Relaxed point defects in Hf2N (P42/mnm)

Each is one defect in a periodic cell, named by the atoms that it adds and removes. Nearby atoms may have rearranged, and its site needn't be the most stable one. Unless it was free, the lattice is the bulk crystal's, which may come from another functional.

Fe in place of one Hf atom (FeHf31N16, net moment 3.4 μB), relaxed in r2SCAN:
48
Lattice="5.3247 5.3247 -6.4992 5.3247 -5.3247 -6.4992 -5.3247 -5.3247 -6.4992" pbc="T T T"
Hf 4.273 -4.197 -17.91
Hf 4.235 -4.25 -14.622
N 2.657 -2.684 -14.627
Hf 1.573 -3.769 -12.998
Hf 3.783 -1.624 -12.998
N 5.296 -0.007 -12.998
Hf 1.071 -6.464 -11.378
Hf -1.085 -4.238 -11.366
Hf 4.235 -4.25 -11.374
N 2.657 -2.684 -11.37
Hf 1.128 -1.052 -11.411
Hf 6.412 -1.085 -11.366
Hf 4.185 1.071 -11.378
Hf -1.555 -1.555 -9.772
N 0.026 0.026 -9.782
Hf -1.579 -6.904 -9.749
N -0.006 -5.331 -9.749
Hf 1.569 -3.756 -9.749
Hf 3.746 -1.579 -9.749
N 5.319 -0.006 -9.749
Hf 1.592 1.592 -9.734
Hf 6.894 1.569 -9.749
Hf 1.087 -6.409 -8.132
Hf -1.14 -4.254 -8.119
Hf 4.273 -4.197 -8.086
N -2.683 -2.683 -8.105
N 2.641 -2.668 -8.127
Hf 1.075 -1.089 -8.123
Hf 6.396 -1.14 -8.119
Hf 4.24 1.087 -8.132
N 2.673 2.673 -8.111
N -5.258 -5.258 -6.499
Hf 1.556 -3.752 -6.499
Fe -3.738 -3.738 -6.499
Hf -1.598 -1.598 -6.499
Hf 3.701 -1.542 -6.499
N -0.009 -0.009 -6.499
N 5.318 -0.029 -6.499
Hf 1.573 1.573 -6.499
Hf 3.767 3.767 -6.499
N -2.683 -2.683 -4.893
N 2.641 -2.668 -4.871
Hf 1.075 -1.089 -4.875
N 2.673 2.673 -4.888
Hf 1.592 1.592 -3.264
Hf -1.555 -1.555 -3.227
N 0.026 0.026 -3.216
Hf 1.128 -1.052 -1.587

Fe in place of one N atom (FeHf32N15), relaxed in r2SCAN:
48
Lattice="5.3247 5.3247 -6.4992 5.3247 -5.3247 -6.4992 -5.3247 -5.3247 -6.4992" pbc="T T T"
Hf 4.097 -4.314 -17.683
Hf 6.801 -3.644 -16.258
Hf 4.151 -4.304 -14.599
N 2.664 -2.655 -14.589
Hf 1.57 -8.894 -12.997
N 0.005 -5.322 -12.997
Hf 6.817 -3.68 -12.997
Hf 1.454 -3.626 -12.997
Hf 3.825 -1.633 -12.996
Hf 1.199 -6.288 -11.383
Hf -1.189 -4.356 -11.383
Hf 4.151 -4.304 -11.394
N 2.664 -2.655 -11.404
Hf 6.457 -1.03 -11.38
Hf 4.203 1.036 -11.38
Hf 1.238 -1.005 -11.184
N 0.005 -5.322 -9.753
Hf -1.466 -1.675 -9.759
Hf -1.482 -6.978 -9.747
Hf 1.492 -3.666 -9.748
Hf 6.801 -3.644 -9.735
Hf 3.843 -1.653 -9.746
N 5.33 0.003 -9.74
Hf 6.817 1.659 -9.746
N 0.005 0.003 -9.64
Hf 4.097 -4.314 -8.31
N -2.642 -2.645 -8.166
N 2.653 2.651 -8.166
Hf 1.132 -6.355 -8.113
Hf -1.122 -4.289 -8.113
N 2.671 -2.664 -8.09
Hf 1.184 -1.015 -8.1
Hf 6.524 -0.963 -8.111
Hf 4.136 0.969 -8.111
Fe -5.319 -5.322 -6.497
N 0.005 -5.322 -6.497
Hf 1.51 -3.686 -6.497
Hf 3.881 -1.693 -6.497
Hf -1.482 -1.639 -6.497
N 0.005 0.003 -6.497
Hf 3.765 3.576 -6.497
N 2.671 -2.664 -4.904
Hf 1.184 -1.015 -4.895
N -2.642 -2.645 -4.829
N 2.653 2.651 -4.829
N 0.005 0.003 -3.355
Hf -1.466 -1.675 -3.236
Hf 1.238 -1.005 -1.811
